Relaxed structures: P-62m TaN(11-20) on Fm-3m CaS(100)

3 cells of TaN(11-20) on 5 of CaS(100), with [1-100] along [01-3]; the film is strained by +3.1% and −0.1% in the plane and −0.8% along its normal. The learned potential PET-MAD placed the film on the substrate, for up to three pairs of terminations. DFT then relaxed up to 6 Å on each side of the interface, with the rest of the substrate held and the rest of the film rigid, and the same atoms of each slab alone.

The interface (35 Ca, 45 N, 35 S and 45 Ta atoms), relaxed in r2SCAN+rVV10:
160
Lattice="4.0193 8.0386 0 -8.0386 4.0193 0 0 0 44.8" pbc="T T F"
S -2.006 2.008 6.92
S -6.026 6.027 6.92
S -2.006 6.027 6.92
S 2.013 6.027 6.92
S -2.006 10.046 6.92
Ca -4.016 4.017 7.002
Ca 0.003 4.017 7.002
Ca -4.016 8.036 7.002
Ca 0.003 8.036 7.002
Ca -4.016 12.055 7.002
S 0 -0.001 9.795
Ca -2.007 2.009 9.76
S -4.019 4.019 9.795
S 0 4.019 9.795
Ca -6.027 6.028 9.76
Ca -2.007 6.028 9.76
Ca 2.012 6.028 9.76
S -4.019 8.038 9.795
S 0 8.038 9.795
Ca -2.007 10.047 9.76
Ca 0 0 12.618
S -2.01 2.01 12.618
Ca -4.019 4.019 12.618
Ca 0 4.019 12.618
S -6.029 6.029 12.618
S -2.01 6.029 12.618
S 2.01 6.029 12.618
Ca -4.019 8.039 12.618
Ca 0 8.039 12.618
S -2.01 10.048 12.618
S 0 0 15.46
Ca -2.01 2.01 15.46
S -4.019 4.019 15.46
S 0 4.019 15.46
Ca -6.029 6.029 15.46
Ca -2.01 6.029 15.46
Ca 2.01 6.029 15.46
S -4.019 8.039 15.46
S 0 8.039 15.46
Ca -2.01 10.048 15.46
Ca 0 0 18.302
S -2.01 2.01 18.302
Ca -4.019 4.019 18.302
Ca 0 4.019 18.302
S -6.029 6.029 18.302
S -2.01 6.029 18.302
S 2.01 6.029 18.302
Ca -4.019 8.039 18.302
Ca 0 8.039 18.302
S -2.01 10.048 18.302
Ca -2.005 2.006 21.109
S -8.014 4.017 21.147
S 0.023 4.01 21.147
Ca -2.014 6.011 21.097
Ca 2.02 6.032 21.135
S -4.028 8.03 21.142
S 0.001 8.027 21.12
Ca -2.006 10.034 21.144
S -4.036 4.01 21.155
Ca -6.021 6.022 21.161
S -1.986 1.981 23.847
S -2.047 5.999 23.828
S 2.031 6.061 23.948
Ca -0.008 8.028 23.946
Ca -0.018 0.067 23.99
Ca -4.036 3.918 24.035
Ca 0.045 4.092 23.992
Ca -3.997 7.968 23.984
S -1.993 9.995 23.976
S -6.025 6.035 24.11
N -3.993 7.143 26.541
N -0.234 1.192 26.555
N -2.962 2.658 26.6
N -5.574 3.93 26.607
N 1.284 4.38 26.599
N -1.309 5.713 26.637
N -0.106 8.176 26.876
N 2.593 6.844 27.043
N -2.848 9.54 27.047
Ta -4.828 5.545 27.427
Ta 0.531 6.139 27.439
Ta -2.144 7.479 27.429
Ta -4.835 8.82 27.439
Ta 1.916 8.894 27.403
Ta -0.776 10.226 27.416
Ta 0.563 2.785 27.459
Ta -2.13 4.169 27.507
Ta -3.441 11.57 27.468
N -0.665 0.409 29.08
N -3.351 1.727 29.057
N -6.009 3.071 29.087
N 1.758 5.254 29.082
N -0.903 6.607 29.075
N -3.601 7.925 29.074
N 0.552 2.823 29.508
N -2.131 4.166 29.535
N -4.81 5.506 29.486
Ta 2.548 6.855 30.031
Ta -0.117 8.188 30.044
Ta -2.787 9.512 30.03
Ta -1.459 2.148 30.055
Ta -4.139 3.491 30.06
Ta -6.813 4.835 30.06
Ta -0.12 4.838 30.065
Ta -2.801 6.182 30.056
Ta -5.481 7.514 30.054
N -0.233 1.24 31.624
N -2.913 2.58 31.624
N -5.593 3.92 31.624
N 1.335 4.409 31.624
N -1.345 5.749 31.624
N -4.024 7.089 31.624
N 2.561 6.843 32.085
N -0.119 8.183 32.085
N -2.798 9.523 32.085
Ta 0.55 2.825 32.63
Ta -2.129 4.165 32.63
Ta -4.809 5.504 32.63
Ta 0.549 6.173 32.633
Ta -2.13 7.513 32.633
Ta -4.81 8.853 32.633
Ta 1.889 8.852 32.634
Ta -0.79 10.192 32.634
Ta -3.47 11.532 32.634
N -0.684 0.348 34.233
N -3.363 1.688 34.233
N -6.043 3.028 34.233
N 1.79 5.304 34.23
N -0.89 6.643 34.23
N -3.569 7.983 34.23
N 0.554 2.828 34.618
N -2.126 4.167 34.618
N -4.805 5.507 34.618
Ta -1.452 2.166 35.182
Ta -4.132 3.506 35.182
Ta -6.811 4.845 35.182
Ta -0.123 4.828 35.184
Ta -2.802 6.168 35.184
Ta -5.482 7.508 35.184
Ta 2.562 6.845 35.335
Ta -0.118 8.185 35.335
Ta -2.797 9.525 35.335
N -0.159 1.409 36.778
N -2.838 2.749 36.778
N -5.518 4.089 36.778
N 1.268 4.262 36.776
N -1.412 5.602 36.776
N -4.091 6.941 36.776
Ta 0.572 6.223 37.522
Ta -2.108 7.563 37.522
Ta 1.877 8.834 37.54
Ta -4.787 8.903 37.522
Ta -0.802 10.174 37.54
Ta -3.482 11.513 37.54
N 2.565 6.86 37.733
N -0.114 8.2 37.733
N -2.794 9.539 37.733
Ta 0.556 2.836 37.942
Ta -2.123 4.176 37.942
Ta -4.803 5.515 37.942

The strained slab of P-62m TaN(11-20) alone (45 N and 45 Ta atoms), relaxed in r2SCAN+rVV10:
90
Lattice="4.0193 8.0386 0 -8.0386 4.0193 0 0 0 25.6" pbc="T T F"
N -0.212 1.244 7.132
N -2.892 2.584 7.132
N -5.572 3.924 7.132
N 1.35 4.374 7.131
N -1.329 5.713 7.131
N -4.009 7.053 7.131
N 2.579 6.828 7.503
N -0.101 8.168 7.503
N -2.78 9.508 7.503
Ta 0.551 6.125 7.946
Ta -2.129 7.465 7.946
Ta -4.809 8.805 7.946
Ta 1.926 8.871 7.946
Ta -0.753 10.211 7.946
Ta -3.433 11.55 7.946
Ta 0.569 2.809 8.001
Ta -2.111 4.149 8.001
Ta -4.79 5.489 8.001
N -0.646 0.374 9.608
N -3.326 1.714 9.608
N -6.005 3.053 9.608
N 1.784 5.243 9.607
N -0.895 6.583 9.607
N -3.575 7.923 9.607
N 0.569 2.809 10.049
N -2.111 4.148 10.049
N -4.79 5.488 10.049
Ta -1.44 2.133 10.592
Ta -4.12 3.473 10.592
Ta -6.799 4.813 10.592
Ta -0.102 4.823 10.591
Ta -2.781 6.163 10.591
Ta 2.579 6.828 10.571
Ta -5.461 7.503 10.591
Ta -0.101 8.168 10.571
Ta -2.78 9.507 10.571
N -0.215 1.224 12.157
N -2.895 2.564 12.157
N -5.574 3.904 12.157
N 1.353 4.393 12.157
N -1.326 5.733 12.157
N -4.006 7.073 12.157
N 2.579 6.827 12.618
N -0.1 8.167 12.618
N -2.78 9.507 12.618
Ta 0.568 2.809 13.163
Ta -2.111 4.149 13.163
Ta -4.79 5.488 13.163
Ta 0.567 6.157 13.166
Ta -2.112 7.497 13.166
Ta -4.792 8.837 13.166
Ta 1.907 8.836 13.167
Ta -0.772 10.176 13.167
Ta -3.451 11.516 13.167
N -0.666 0.332 14.766
N -3.345 1.672 14.766
N -6.025 3.012 14.766
N 1.808 5.288 14.763
N -0.872 6.628 14.763
N -3.551 7.967 14.763
N 0.572 2.812 15.151
N -2.107 4.152 15.151
N -4.787 5.491 15.151
Ta -1.434 2.15 15.715
Ta -4.114 3.49 15.715
Ta -6.793 4.829 15.715
Ta -0.104 4.813 15.717
Ta -2.784 6.152 15.717
Ta -5.463 7.492 15.717
Ta 2.58 6.829 15.868
Ta -0.099 8.169 15.868
Ta -2.779 9.509 15.868
N -0.141 1.393 17.311
N -2.82 2.733 17.311
N -5.5 4.073 17.311
N 1.286 4.246 17.309
N -1.394 5.586 17.309
N -4.073 6.926 17.309
Ta 0.59 6.207 18.055
Ta -2.09 7.547 18.055
Ta 1.895 8.818 18.073
Ta -4.769 8.887 18.055
Ta -0.784 10.158 18.073
Ta -3.464 11.498 18.073
N 2.583 6.844 18.266
N -0.096 8.184 18.266
N -2.776 9.524 18.266
Ta 0.574 2.82 18.475
Ta -2.105 4.16 18.475
Ta -4.785 5.5 18.475
